Relaxed point defects in Ca5Ge3O11 (P-1)

Each is one defect in a periodic cell, named by the atoms that it adds and removes. Nearby atoms may have rearranged, and its site needn't be the most stable one. Unless it was free, the lattice is the bulk crystal's, which may come from another functional.

One O vacancy (Ca30Ge18O65, charge +2), loosely relaxed in r2SCAN:
113
Lattice="8.4676 6.8162 -0.0013 -5.9065 0.6743 10.9418 6.5049 -6.1429 10.9605" pbc="T T T"
Ge 1.779 1.426 0.155
O 7.573 5.799 1.367
Ca 0.385 0.415 2.674
Ca 7.619 3.892 2.748
Ge 4.181 3.058 2.894
O 5.42 4.085 3.648
O 7.41 6.097 4.119
O 2.31 0.007 4.193
O 0.711 2.256 4.332
O 7.685 2.241 4.366
O 3.577 2.558 4.602
Ge 2.155 1.541 5.064
Ca 2.225 -1.929 5.308
Ca 3.664 4.898 5.315
Ca 5.786 2.609 5.578
Ge 5.827 -0.836 5.899
Ge 7.351 6.022 5.864
O 5.941 4.977 6.31
O 4.379 -1.825 6.356
O 0.352 -1.526 6.551
O -1.238 0.724 6.739
O 5.713 0.7 6.759
O 9.019 1.396 6.794
O 2.085 1.481 6.806
O 4.098 3.429 7.275
O 11.028 3.411 7.33
Ca 8.746 3.447 7.874
Ge 5.321 4.477 8.015
Ge 3.776 -2.345 8.077
Ca 0.857 0.2 8.22
Ca 1.903 3.553 8.196
Ca 7.739 0.181 8.28
Ca -2.78 1.194 8.425
Ca 4.166 1.254 8.415
Ca 11.12 1.228 8.524
O 5.097 -3.355 8.599
O -0.349 3.436 8.627
O 6.596 3.431 8.587
O 3.129 -0.868 8.759
O 10.155 -0.911 8.806
O 4.703 5.913 8.774
O 1.971 1.646 9.634
O 8.972 1.851 9.577
O -0.934 0.371 9.714
O 7.491 -1.666 9.766
O 5.911 0.599 9.808
O 1.98 5.195 9.798
O 12.854 0.671 9.895
O 0.524 -2.076 10.035
O 2.796 -3.521 10.423
O 4.179 3.092 10.427
O -2.724 2.984 10.466
Ge 9.562 3.068 10.719
Ge -0.725 -0.967 10.836
Ge 6.319 -0.82 10.793
Ca -0.43 2.615 10.836
Ca 6.427 2.64 10.844
Ca 5.027 -4.083 10.873
Ca 9.487 -1.578 11.003
Ca 4.065 5.426 11.039
Ca 2.765 -1.177 11.081
Ge 2.813 2.209 11.112
O 4.97 -1.694 11.525
O 11.77 -1.609 11.513
O 6.379 4.946 11.455
O 7.086 -3.896 12.139
O -3.743 0.655 12.05
O 3.238 0.805 12.116
O 1.549 2.956 12.104
O 7.245 -0.307 12.237
O 8.703 2.868 12.221
O 0.117 -0.35 12.275
O 4.188 -4.562 13.055
O -1.109 2.276 13.109
O 5.944 2.231 13.168
O 2.431 -1.994 13.286
O 9.407 -2.035 13.298
O 3.938 4.64 13.277
Ca 4.932 0.102 13.509
Ca -2.01 0.16 13.497
Ca 12.044 0.105 13.616
Ca 1.369 1.108 13.628
Ca 7.141 -2.208 13.689
Ca 8.147 1.206 13.698
Ge 3.665 -3.102 13.843
Ca 0.199 -2.177 13.791
Ge 5.258 3.676 13.874
O 4.937 -2.101 14.575
O -2.021 -2.042 14.601
O 10.266 0.681 15.034
O 0.013 -0.097 15.092
O 6.918 -0.096 15.101
O 3.347 0.628 15.127
O 8.676 2.926 15.351
O 3.084 -3.605 15.554
O 4.667 3.167 15.584
Ge 1.676 -4.649 16.004
Ge 3.224 2.153 15.995
Ca 3.217 -1.283 16.299
Ca 5.358 -3.509 16.534
Ca 6.856 3.297 16.652
Ge 6.874 -0.161 16.848
O 5.446 -1.184 17.282
O 1.366 -0.911 17.545
O 8.324 -0.912 17.536
O 1.634 -4.77 17.743
O 6.739 1.35 17.752
O 3.645 -2.745 18.274
Ge 4.876 -1.683 18.988
Ca 1.436 -2.637 19.106
Ca 8.767 0.87 19.249
O 1.531 -4.483 20.553
Ge 7.288 -0.122 21.775

One Ca vacancy (Ca29Ge18O66, charge -2), relaxed in r2SCAN:
113
Lattice="8.4676 6.8162 -0.0013 -5.9065 0.6743 10.9418 6.5049 -6.1429 10.9605" pbc="T T T"
Ge 1.748 1.463 0.143
O 5.233 4.253 0.182
O 7.36 5.749 1.282
O 4.789 1.616 2.213
Ca 7.637 4.052 2.766
Ge 4.17 3.072 2.937
O 5.407 4.151 3.602
O 7.395 6.038 4.158
O 7.668 2.257 4.343
O 2.548 0.038 4.388
O 0.838 2.504 4.599
O 3.654 2.602 4.678
Ge 2.213 1.574 5.148
Ca 2.216 -1.891 5.371
Ca 3.742 4.903 5.363
Ca 5.838 2.612 5.616
Ge 5.875 -0.866 5.888
Ge 7.378 5.959 5.879
O 4.467 -1.913 6.336
O 5.959 4.917 6.353
O 0.355 -1.584 6.629
O -1.258 0.665 6.769
O 5.704 0.67 6.751
O 9.015 1.483 6.827
O 2.16 1.441 6.9
O 11.12 3.363 7.316
O 4.155 3.375 7.352
Ge 3.885 -2.408 8.056
Ge 5.394 4.421 8.07
Ca 1.941 3.538 8.187
Ca 0.728 0.263 8.282
Ca 7.671 0.265 8.29
Ca 8.955 3.566 8.272
Ca 4.12 1.191 8.433
Ca 11.067 1.15 8.389
Ca -2.823 1.205 8.461
O -0.308 3.317 8.53
O 5.176 -3.42 8.631
O 6.693 3.382 8.608
O 3.236 -0.951 8.75
O 4.771 5.88 8.774
O 2.011 1.645 9.642
O 8.981 1.623 9.624
O 7.473 -1.544 9.746
O 2.008 5.219 9.71
O 0.535 -1.572 9.81
O -1.069 0.613 9.786
O 12.779 0.597 9.77
O 5.857 0.633 9.853
O 2.657 -3.692 10.44
O 4.187 3.123 10.494
Ge -0.754 -0.819 10.782
Ge 6.226 -0.842 10.79
Ca 4.997 -4.187 10.904
Ca -0.517 2.654 10.854
Ca 6.493 2.681 10.882
Ca 9.504 -1.415 11.019
Ca 2.586 -1.327 11.023
Ca 4.043 5.517 11.034
Ge 9.839 2.12 11.125
Ge 2.819 2.208 11.141
O 4.847 -1.761 11.394
O 6.398 4.988 11.381
O 7.062 -3.717 11.946
O -3.561 0.694 11.872
O 10.192 0.652 12.063
O 3.191 0.755 12.105
O 8.59 2.893 12.133
O 1.558 2.974 12.126
O 7.052 -0.358 12.301
O 0.026 -0.267 12.295
O 4.076 -4.421 13.017
O 5.888 2.253 13.172
O 3.935 4.678 13.231
O 9.359 -2.101 13.298
O 2.351 -1.895 13.332
Ca 4.946 0.134 13.493
Ca -2.109 0.21 13.493
Ca 12.049 0.269 13.563
Ca 8.366 1.035 13.603
Ca 1.347 1.119 13.607
Ca 7.113 -2.349 13.689
Ca 0.106 -2.194 13.652
Ge 3.604 -2.996 13.844
Ge 5.221 3.707 13.858
O -2.046 -2.024 14.587
O 4.905 -2.037 14.572
O 0.078 -0.131 15.094
O 6.987 -0.12 15.063
O 3.396 0.677 15.185
O 10.326 0.686 15.172
O 8.683 2.921 15.259
O 3.056 -3.541 15.56
O 4.626 3.24 15.58
Ge 1.656 -4.593 16.019
Ge 3.201 2.214 16.026
Ca 3.261 -1.248 16.341
Ca 5.343 -3.593 16.498
Ca 6.854 3.263 16.535
Ge 6.92 -0.217 16.801
O 5.506 -1.247 17.257
O 8.382 -0.885 17.55
O 1.408 -0.905 17.583
O 6.72 1.326 17.651
O 1.56 -4.659 17.757
O 3.677 -2.79 18.216
Ge 4.913 -1.763 18.977
Ca 1.531 -2.601 19.222
Ca 8.704 0.924 19.222
O 4.24 -0.295 19.631
O 1.49 -4.553 20.552
O 3.671 -3.076 21.257
Ge 7.211 -0.206 21.665

One Ca vacancy (Ca29Ge18O66, charge -1, atomic moments summing to 0.9 μB), loosely relaxed in r2SCAN:
113
Lattice="8.4676 6.8162 -0.0013 -5.9065 0.6743 10.9418 6.5049 -6.1429 10.9605" pbc="T T T"
O 5.258 4.266 0.181
O 7.288 5.707 1.291
O 4.776 1.612 2.197
Ca 7.637 4.022 2.798
Ge 4.157 3.06 2.938
O 5.396 4.146 3.589
O 7.394 6.031 4.15
O 2.54 0.036 4.385
O 7.665 2.245 4.354
O 0.836 2.503 4.592
O 3.645 2.598 4.674
Ge 2.205 1.57 5.149
Ca 2.212 -1.894 5.373
Ca 3.74 4.898 5.367
Ca 5.828 2.606 5.614
Ge 5.87 -0.863 5.885
Ge 7.381 5.958 5.873
O 4.466 -1.912 6.334
O 5.962 4.918 6.347
O 0.354 -1.584 6.629
O -1.249 0.667 6.76
O 5.704 0.669 6.754
O 9.028 1.468 6.832
O 2.15 1.445 6.901
O 4.157 3.376 7.348
O 11.116 3.366 7.316
Ge 3.883 -2.402 8.051
Ge 5.399 4.423 8.06
Ca 1.947 3.533 8.181
Ca 0.728 0.255 8.277
Ca 7.664 0.265 8.286
Ca 8.948 3.564 8.266
Ca -2.822 1.196 8.417
Ca 4.117 1.188 8.428
Ca 11.061 1.162 8.371
O 5.173 -3.419 8.626
O -0.298 3.358 8.582
O 6.691 3.385 8.616
O 3.236 -0.95 8.758
O 4.773 5.88 8.769
O 1.989 1.649 9.649
O 8.98 1.613 9.626
O 2.035 5.234 9.706
O 0.53 -1.573 9.806
O 7.471 -1.568 9.758
O -1.099 0.61 9.796
O 5.858 0.629 9.847
O 12.798 0.622 9.757
O 2.651 -3.693 10.441
O 4.182 3.109 10.485
Ge -0.748 -0.822 10.784
Ge 6.227 -0.837 10.789
Ca 4.961 -4.156 10.887
Ca -0.482 2.612 10.863
Ca 6.49 2.674 10.88
Ca 9.478 -1.376 11.028
Ca 2.581 -1.328 11.023
Ca 4.067 5.461 11.013
Ge 8.268 -4.658 11.086
Ge 9.831 2.121 11.125
Ge 2.816 2.197 11.142
O 4.859 -1.772 11.399
O 6.388 5.007 11.39
O -3.624 0.698 11.913
O 7.055 -3.746 11.968
O 3.201 0.744 12.097
O 10.196 0.658 12.071
O 8.584 2.9 12.127
O 1.561 2.969 12.134
O 7.062 -0.356 12.295
O 0.034 -0.264 12.292
O 4.088 -4.421 13.011
O 5.89 2.253 13.17
O 3.929 4.671 13.216
O 9.357 -2.114 13.273
O 2.355 -1.896 13.332
Ca 4.949 0.14 13.497
Ca -2.078 0.201 13.532
Ca 12.026 0.286 13.606
Ca 1.371 1.101 13.619
Ca 8.355 1.052 13.611
Ca 7.118 -2.318 13.717
Ca 0.112 -2.196 13.657
Ge 3.609 -2.997 13.841
Ge 5.215 3.704 13.855
O -2.05 -2.025 14.58
O 4.907 -2.035 14.571
O 0.062 -0.124 15.088
O 6.991 -0.132 15.065
O 3.396 0.676 15.179
O 10.309 0.683 15.18
O 8.683 2.925 15.263
O 3.063 -3.548 15.555
O 4.62 3.242 15.578
Ge 1.658 -4.59 16.017
Ge 3.205 2.208 16.031
Ca 3.266 -1.248 16.33
Ca 5.341 -3.593 16.486
Ca 6.848 3.269 16.529
Ge 6.925 -0.215 16.804
O 5.509 -1.242 17.264
O 1.411 -0.897 17.57
O 8.384 -0.883 17.557
O 6.732 1.331 17.649
O 1.579 -4.651 17.757
O 3.685 -2.784 18.23
Ge 4.92 -1.753 18.978
Ca 1.517 -2.593 19.185
Ca 8.722 0.935 19.191
O 4.272 -0.294 19.675
O 1.521 -4.533 20.541
O 3.707 -3.058 21.309
Ge 7.228 -0.185 21.612

One Ge vacancy (Ca30Ge17O66, charge -4), loosely relaxed in r2SCAN:
113
Lattice="8.4676 6.8162 -0.0013 -5.9065 0.6743 10.9418 6.5049 -6.1429 10.9605" pbc="T T T"
O 5.349 4.41 0.371
O 7.567 5.798 1.291
Ca 0.183 0.482 2.692
Ca 7.567 3.947 2.782
O 5.521 4.178 3.534
O 2.168 -0.031 4.223
O 7.696 2.142 4.228
O 7.44 6.136 4.167
Ca 5.357 2.141 4.355
O 0.464 2.186 4.366
O 3.224 2.599 4.598
Ca 3.677 4.733 4.751
Ge 1.973 1.529 5.072
Ca 2.165 -1.899 5.395
Ge 5.952 -0.924 5.884
Ge 7.266 5.986 5.886
O 4.526 -1.981 6.3
O 5.452 0.696 6.283
O 5.802 5.053 6.305
O 0.274 -1.566 6.571
O -1.299 0.687 6.832
O 1.883 1.421 6.826
O 9.022 1.457 6.815
O 11.071 3.402 7.303
O 4.014 3.394 7.505
Ge 3.862 -2.385 8.02
Ge 5.286 4.496 7.96
Ca 1.865 3.524 8.14
Ca 8.757 3.533 8.086
Ca 4.177 1.209 8.175
Ca 0.722 0.235 8.317
Ca 7.937 0.159 8.41
Ca 11.177 1.284 8.507
O 5.118 -3.435 8.615
Ca -2.736 1.237 8.571
O -0.377 3.417 8.646
O 3.223 -0.904 8.658
O 6.598 3.609 8.71
O 10.179 -0.842 8.832
O 4.722 5.968 8.778
O 5.925 0.603 9.648
O 2.178 1.635 9.554
O 8.965 1.772 9.575
O 0.501 -1.651 9.663
O 2.062 5.19 9.731
O 12.948 0.646 9.798
O 7.553 -1.623 9.91
O -0.991 0.665 9.988
O 2.722 -3.699 10.421
Ge 6.203 -0.8 10.733
O 4.267 3.165 10.685
Ge 0.826 5.987 10.73
Ge -0.616 -0.874 10.808
Ca 4.989 -4.114 10.891
Ca 6.491 2.683 10.86
Ca 2.57 -1.355 11.013
Ca 4.081 5.453 11.037
Ge 2.901 2.146 11.104
Ge 9.806 2.234 11.084
Ge 8.236 -4.598 11.204
O 4.844 -1.801 11.218
Ca 9.562 -1.388 11.324
Ca -0.548 2.706 11.297
O 6.451 5.147 11.544
O 10.257 0.771 11.944
O -3.891 0.722 12.076
O 3.289 0.684 12.052
O 1.655 2.923 12.097
O 8.522 2.886 12.106
O 7.032 -3.77 12.196
O 0.51 -0.617 12.152
O 6.876 -0.194 12.261
O 4.419 -4.608 13.183
O 2.442 -2.295 13.201
O 5.822 2.355 13.158
Ca 11.847 -0.016 13.45
Ca -2.23 0.104 13.428
O -0.732 1.684 13.377
O 3.971 4.902 13.364
Ca 4.99 0.22 13.545
Ca 1.413 0.951 13.542
O 9.195 -1.239 13.588
Ca 8.481 0.899 13.618
Ca 0.193 -2.301 13.677
Ca 7.231 -2.136 13.825
Ge 3.773 -3.159 13.897
Ge 5.208 3.796 13.884
O -1.993 -2.005 14.631
O 4.926 -1.995 14.565
O 6.852 0.063 15.126
O 0.7 -0.592 15.232
O 3.509 0.664 15.222
O 10.455 0.781 15.15
O 8.734 2.906 15.34
O 3.151 -3.53 15.643
O 4.604 3.282 15.592
Ge 3.192 2.203 16.015
Ge 1.731 -4.589 16.072
Ca 3.045 -1.226 16.244
Ca 6.849 3.233 16.505
Ca 5.29 -3.499 16.679
Ge 6.873 -0.146 16.856
O 5.43 -1.163 17.322
O 8.342 -0.899 17.475
O 1.609 -4.585 17.813
O 1.417 -0.783 17.827
O 6.75 1.374 17.756
O 3.631 -2.707 18.383
Ge 4.882 -1.636 19.056
Ca 1.459 -2.58 19.226
Ca 8.885 0.842 19.204
O 1.557 -4.414 20.608
O 3.755 -3.028 21.644

One Ge vacancy (Ca30Ge17O66, charge -3, atomic moments summing to 0.8 μB), relaxed in r2SCAN:
113
Lattice="8.4676 6.8162 -0.0013 -5.9065 0.6743 10.9418 6.5049 -6.1429 10.9605" pbc="T T T"
O 5.378 4.391 0.422
O 7.541 5.821 1.306
Ca 0.196 0.446 2.699
Ca 7.547 3.918 2.693
O 5.376 4.229 3.541
O 7.394 5.998 4.117
O 2.22 -0.018 4.216
O 7.63 2.196 4.243
O 0.426 2.113 4.384
Ca 5.276 2.1 4.42
O 3.129 2.689 4.539
Ca 3.635 4.798 4.983
Ge 1.971 1.53 5.076
Ca 2.195 -1.889 5.395
Ge 5.935 -0.931 5.894
Ge 7.274 5.964 5.857
O 4.53 -2.013 6.3
O 5.393 0.679 6.289
O 5.825 4.988 6.253
O 0.289 -1.549 6.555
O -1.334 0.672 6.771
O 1.913 1.416 6.828
O 8.992 1.455 6.794
O 11.073 3.396 7.307
O 4.009 3.387 7.41
Ge 5.289 4.462 7.925
Ge 3.868 -2.399 8.028
Ca 8.76 3.531 8.063
Ca 4.196 1.214 8.226
Ca 1.877 3.523 8.174
Ca 0.725 0.227 8.299
Ca 7.939 0.163 8.426
Ca -2.758 1.22 8.533
Ca 11.179 1.288 8.506
O 5.123 -3.434 8.646
O 3.249 -0.907 8.663
O -0.366 3.428 8.66
O 6.59 3.565 8.675
O 4.72 5.942 8.719
O 10.193 -0.845 8.857
O 2.162 1.61 9.555
O 8.986 1.787 9.563
O 0.511 -1.66 9.659
O 5.961 0.596 9.724
O 2.066 5.207 9.745
O 12.931 0.651 9.811
O 7.576 -1.64 9.914
O -1.011 0.648 9.947
O 2.735 -3.676 10.446
O 4.26 3.144 10.602
Ge -0.629 -0.884 10.779
Ge 6.252 -0.826 10.782
Ca 4.998 -4.103 10.915
Ca 6.496 2.704 10.855
Ca 2.582 -1.336 11.01
Ca 4.104 5.447 10.997
Ge 2.908 2.132 11.091
Ge 9.809 2.254 11.077
Ge 8.25 -4.61 11.214
Ca -0.537 2.683 11.238
O 4.866 -1.781 11.286
Ca 9.596 -1.389 11.287
O 6.438 5.12 11.493
O 10.246 0.784 11.938
O -3.876 0.701 12.073
O 3.296 0.686 12.054
O 1.655 2.91 12.073
O 8.529 2.894 12.114
O 7.06 -3.785 12.231
O 0.445 -0.581 12.159
O 6.994 -0.297 12.319
O 4.394 -4.588 13.2
O 2.458 -2.218 13.221
O 5.822 2.333 13.156
O 3.921 4.833 13.296
Ca -2.181 0.116 13.4
Ca 11.811 0.084 13.445
O -0.733 1.761 13.404
Ca 5.013 0.176 13.531
Ca 1.41 0.969 13.543
O 9.392 -1.256 13.626
Ca 8.508 0.932 13.632
Ca 0.197 -2.288 13.679
Ge 3.781 -3.114 13.897
Ca 7.35 -2.192 13.897
Ge 5.184 3.779 13.864
O -2.024 -2.002 14.596
O 4.973 -2.001 14.581
O 6.93 0.001 15.133
O 0.675 -0.569 15.233
O 3.476 0.707 15.172
O 10.458 0.788 15.199
O 8.718 2.9 15.324
O 3.126 -3.484 15.637
O 4.57 3.303 15.578
Ge 3.148 2.233 15.995
Ge 1.723 -4.553 16.08
Ca 3.03 -1.177 16.237
Ca 6.824 3.228 16.48
Ca 5.262 -3.478 16.668
Ge 6.875 -0.147 16.871
O 5.424 -1.147 17.329
O 8.337 -0.89 17.526
O 6.747 1.384 17.744
O 1.598 -4.568 17.82
O 1.409 -0.768 17.832
O 3.636 -2.707 18.39
Ge 4.886 -1.636 19.062
Ca 1.459 -2.578 19.229
Ca 8.859 0.87 19.221
O 1.571 -4.421 20.616
O 3.764 -3.027 21.665
Ge 7.328 -0.147 21.701

One interstitial O atom (Ca30Ge18O67, charge -2), loosely relaxed in r2SCAN:
115
Lattice="8.4676 6.8162 -0.0013 -5.9065 0.6743 10.9418 6.5049 -6.1429 10.9605" pbc="T T T"
Ge 1.806 1.481 0.145
O 5.34 4.369 0.401
O 7.484 5.816 1.329
O 4.365 1.798 1.97
Ca 0.289 0.42 2.634
Ca 7.534 3.892 2.737
Ge 3.961 3.214 2.856
O 5.309 4.112 3.574
O 7.441 6.005 4.118
O 2.147 0.069 4.207
O 0.569 2.302 4.312
O 5.331 0.325 4.372
O 7.691 2.318 4.409
O 3.36 2.722 4.568
Ge 2.018 1.61 5.055
Ca 2.301 -1.809 5.433
Ca 5.638 2.326 5.427
Ca 3.789 4.9 5.432
Ge 6.011 -0.779 5.705
Ge 7.401 5.933 5.861
O 4.581 -1.864 6.239
O 6.016 4.857 6.295
O 0.392 -1.528 6.642
O -1.292 0.663 6.702
O 2.007 1.519 6.799
O 5.773 0.647 6.891
O 9.098 1.578 6.888
O 4.177 3.347 7.322
O 11.205 3.433 7.292
Ge 4.021 -2.335 7.949
Ge 5.453 4.385 8.004
Ca 1.987 3.559 8.236
Ca 0.674 0.317 8.294
Ca 7.615 0.354 8.282
Ca 8.997 3.602 8.282
Ca -2.85 1.185 8.386
Ca 4.167 1.181 8.411
Ca 11.101 1.226 8.399
O 5.243 -3.398 8.595
O -0.272 3.362 8.572
O 3.3 -0.931 8.692
O 6.728 3.406 8.667
O 4.778 5.843 8.691
O 2.008 1.626 9.642
O 9.013 1.623 9.619
O 0.544 -1.504 9.84
O -1.127 0.65 9.844
O 12.846 0.653 9.809
O 2.039 5.255 9.752
O 7.524 -1.484 9.859
O 5.809 0.684 9.892
O 2.68 -3.721 10.391
O 4.113 3.103 10.586
Ca 5 -4.119 10.842
Ge -0.754 -0.787 10.834
Ge 6.215 -0.772 10.809
Ca 2.654 -1.363 10.946
Ca -0.516 2.719 10.861
Ca 6.444 2.698 10.934
Ca 9.587 -1.299 10.954
Ca 4.102 5.463 10.991
Ge 9.819 2.173 11.115
Ge 2.781 2.107 11.191
O 6.371 5.012 11.342
O 4.91 -1.824 11.357
O -3.773 0.694 12.036
O 7.077 -3.874 12.108
O 3.173 0.648 12.134
O 10.257 0.731 12.062
O 8.505 2.831 12.104
O 1.5 2.83 12.193
O 6.941 -0.219 12.342
O -0.031 -0.267 12.39
O 2.352 -2.345 13.007
O 4.442 -4.558 13.167
O 5.775 2.382 13.195
O 9.253 -1.789 13.283
O 3.862 4.834 13.278
Ca 11.936 0.162 13.507
Ca 7.007 -2.185 13.64
Ca -2.04 0.343 13.599
Ca 4.945 0.268 13.582
Ca 8.442 0.957 13.612
Ca 0.159 -2.293 13.661
Ge 3.675 -3.119 13.797
Ca 1.341 0.947 13.833
Ge 5.175 3.862 13.874
O 4.811 -1.97 14.523
O -2.031 -1.908 14.566
O 6.996 -0.128 15.075
O 10.388 0.633 15.184
O 8.659 2.762 15.233
O 1.026 -0.964 15.281
O 3.471 0.782 15.26
O 3.065 -3.597 15.51
O 4.627 3.392 15.609
Ge 1.671 -4.636 16.006
Ge 3.241 2.319 16.089
Ca 3.029 -1.221 16.285
Ca 5.227 -3.523 16.499
Ca 6.882 3.304 16.493
Ge 6.94 -0.189 16.815
O 5.55 -1.254 17.24
O 8.395 -0.876 17.571
O 1.627 -4.671 17.749
O 6.755 1.359 17.655
O 1.431 -0.75 17.799
O 3.71 -2.779 18.238
Ge 4.964 -1.731 18.939
Ca 1.59 -2.476 19.247
Ca 8.73 0.967 19.205
O 4.394 -0.27 19.682
O 1.553 -4.52 20.557
O 3.67 -2.996 21.298
Ge 7.284 -0.13 21.706

One interstitial O atom (Ca30Ge18O67, charge -1, atomic moments summing to 0.9 μB), loosely relaxed in r2SCAN:
115
Lattice="8.4676 6.8162 -0.0013 -5.9065 0.6743 10.9418 6.5049 -6.1429 10.9605" pbc="T T T"
Ge 1.789 1.487 0.144
O 5.339 4.364 0.409
O 7.471 5.844 1.325
O 4.467 1.743 2.024
Ca 0.292 0.424 2.641
Ca 7.538 3.917 2.716
Ge 4.002 3.174 2.863
O 5.327 4.104 3.588
O 7.446 6.007 4.116
O 2.196 0.058 4.197
O 5.396 0.173 4.343
O 0.601 2.298 4.321
O 7.681 2.294 4.363
O 3.433 2.657 4.582
Ge 2.046 1.592 5.058
Ca 2.287 -1.819 5.432
Ca 3.769 4.898 5.414
Ca 5.698 2.4 5.457
Ge 5.978 -0.803 5.848
Ge 7.397 5.93 5.858
O 4.559 -1.876 6.285
O 6.019 4.839 6.288
O 0.387 -1.534 6.636
O -1.299 0.656 6.701
O 2.026 1.497 6.801
O 5.766 0.669 6.887
O 9.063 1.557 6.861
O 4.177 3.345 7.312
O 11.182 3.412 7.302
Ge 3.98 -2.368 7.999
Ge 5.446 4.383 8.005
Ca 1.983 3.565 8.229
Ca 0.678 0.311 8.286
Ca 7.644 0.343 8.311
Ca 8.981 3.599 8.272
Ca -2.852 1.179 8.384
Ca 4.152 1.193 8.436
Ca 11.095 1.205 8.391
O 5.231 -3.412 8.614
O -0.276 3.374 8.56
O 3.293 -0.935 8.711
O 6.722 3.403 8.667
O 4.782 5.843 8.693
O 2.011 1.631 9.629
O 9.029 1.628 9.608
O 0.544 -1.513 9.828
O 7.518 -1.501 9.848
O -1.126 0.652 9.836
O 12.826 0.652 9.808
O 2.034 5.258 9.754
O 5.826 0.678 9.886
O 2.684 -3.699 10.431
O 4.132 3.114 10.541
Ge -0.741 -0.782 10.819
Ge 6.22 -0.782 10.809
Ca 4.986 -4.124 10.865
Ca -0.512 2.72 10.854
Ca 6.448 2.705 10.926
Ca 2.643 -1.351 10.967
Ca 9.579 -1.311 10.976
Ca 4.101 5.469 10.976
Ge 9.826 2.166 11.112
Ge 2.798 2.132 11.161
O 4.905 -1.811 11.375
O 6.389 5.036 11.393
O -3.789 0.698 12.03
O 7.058 -3.877 12.11
O 3.192 0.679 12.114
O 10.245 0.725 12.064
O 8.512 2.835 12.093
O 1.523 2.86 12.164
O 6.97 -0.233 12.332
O 0.003 -0.255 12.366
O 2.34 -2.245 13.086
O 4.403 -4.536 13.187
O 5.79 2.384 13.189
O 9.274 -1.847 13.301
O 3.871 4.834 13.263
Ca 11.927 0.168 13.513
Ca -2.079 0.273 13.506
Ca 0.114 -2.295 13.608
Ca 7.02 -2.19 13.647
Ca 4.963 0.262 13.555
Ca 8.433 0.98 13.615
Ca 1.396 1.01 13.722
Ge 3.662 -3.087 13.818
Ge 5.172 3.855 13.872
O 4.823 -1.96 14.543
O -2.037 -1.917 14.578
O 6.99 -0.116 15.069
O 10.377 0.656 15.187
O 3.461 0.772 15.225
O 8.671 2.82 15.236
O 0.895 -0.822 15.26
O 3.05 -3.55 15.536
O 4.615 3.38 15.601
Ge 1.668 -4.615 16.014
Ge 3.228 2.306 16.064
Ca 3.09 -1.195 16.283
Ca 5.244 -3.533 16.504
Ca 6.87 3.292 16.497
Ge 6.923 -0.19 16.808
O 5.506 -1.228 17.233
O 8.372 -0.893 17.558
O 6.75 1.355 17.654
O 1.61 -4.664 17.756
O 1.447 -0.784 17.783
O 3.702 -2.776 18.238
Ge 4.951 -1.726 18.943
Ca 8.713 0.967 19.206
Ca 1.583 -2.512 19.259
O 4.359 -0.272 19.685
O 1.55 -4.524 20.556
O 3.676 -2.998 21.334
Ge 7.276 -0.128 21.706

One interstitial Ca atom (Ca31Ge18O66, charge +2), relaxed in r2SCAN:
115
Lattice="8.4676 6.8162 -0.0013 -5.9065 0.6743 10.9418 6.5049 -6.1429 10.9605" pbc="T T T"
Ge 1.759 1.486 0.155
O 5.347 4.274 0.433
O 7.445 5.81 1.377
O 4.463 1.711 2.204
Ca 0.351 0.329 2.65
Ca 7.476 3.865 2.719
Ge 3.909 3.285 2.782
O 5.269 4.142 3.52
O 7.455 6.01 4.174
O 2.514 0.082 4.273
Ca 5.264 1.42 4.308
O 0.577 2.159 4.254
O 7.455 2.182 4.4
O 3.345 2.766 4.536
Ge 2.05 1.61 5.053
Ca 2.254 -1.869 5.418
Ca 3.885 4.856 5.441
Ge 5.922 -0.936 5.905
Ge 7.412 5.974 5.919
O 4.552 -2.01 6.305
O 5.997 4.97 6.431
O 5.572 0.71 6.515
Ca 6.695 2.697 6.581
O 0.359 -1.628 6.656
O -1.215 0.696 6.767
O 2.026 1.531 6.797
O 8.752 1.638 6.797
O 11.154 3.304 7.269
O 4.279 3.352 7.442
Ge 3.934 -2.482 8.008
Ca 1.978 3.555 8.218
Ge 5.386 4.53 8.173
Ca 0.7 0.316 8.299
Ca 7.948 0.089 8.379
Ca 4.1 1.122 8.354
Ca -2.799 1.248 8.44
Ca 9.156 3.649 8.439
Ca 11.232 1.184 8.453
O 5.181 -3.509 8.627
O 3.24 -1.015 8.643
O -0.273 3.371 8.662
O 6.789 3.596 8.715
O 4.689 5.97 8.811
O 5.942 0.595 9.65
O 2.08 1.637 9.603
O 9.07 1.601 9.59
O 7.532 -1.643 9.833
O -1.106 0.625 9.824
O 2.039 5.188 9.814
O 0.613 -1.485 9.877
O 12.856 0.592 9.853
O 2.668 -3.703 10.41
O 4.216 3.134 10.565
Ge 6.239 -0.804 10.727
Ge -0.729 -0.803 10.8
Ge 0.771 5.953 10.791
Ca 4.999 -4.16 10.892
Ca 2.71 -1.385 10.94
Ca 9.616 -1.365 10.937
Ca -0.475 2.634 10.93
Ca 6.482 2.626 10.922
Ca 4.048 5.441 11.035
Ge 2.884 2.125 11.124
Ge 9.853 2.108 11.118
O 4.94 -1.833 11.329
O 6.408 5.035 11.449
O 3.384 0.634 11.968
O -3.834 0.665 12.006
O 10.264 0.658 12.039
O 8.572 2.829 12.107
O 7.013 -3.956 12.155
O 6.95 -0.184 12.245
O 1.62 2.724 12.233
O -0.03 -0.236 12.348
O 4.185 -4.419 13.116
O 9.163 -1.823 13.174
O 5.765 2.373 13.176
O 2.305 -1.891 13.282
Ca -2.186 0.033 13.324
O 3.848 4.898 13.335
Ca 1.684 0.65 13.495
Ca 0.035 -2.306 13.605
Ca 6.963 -2.233 13.599
Ca 5.042 0.243 13.552
Ca 11.944 0.239 13.551
Ca 8.47 0.916 13.607
Ge 3.567 -2.975 13.852
Ge 5.099 3.808 13.872
O -2.099 -2.006 14.612
O 4.835 -1.959 14.568
O 0.08 -0.082 15.092
O 6.996 -0.124 15.067
O 3.381 0.699 15.211
O 10.369 0.661 15.211
O 8.674 2.866 15.236
O 3.02 -3.504 15.561
O 4.475 3.312 15.574
Ge 1.651 -4.608 16.026
Ge 3.102 2.244 15.997
Ca 3.346 -1.243 16.369
Ca 6.8 3.166 16.444
Ca 5.272 -3.594 16.473
Ge 7.002 -0.238 16.809
O 5.605 -1.311 17.253
O 8.458 -0.914 17.553
O 1.484 -0.838 17.606
O 6.766 1.286 17.673
O 1.596 -4.646 17.767
O 3.717 -2.763 18.258
Ge 4.995 -1.748 18.963
Ca 1.503 -2.624 19.157
Ca 8.786 0.904 19.248
O 4.309 -0.256 19.583
O 1.549 -4.464 20.544
O 3.735 -3.053 21.461
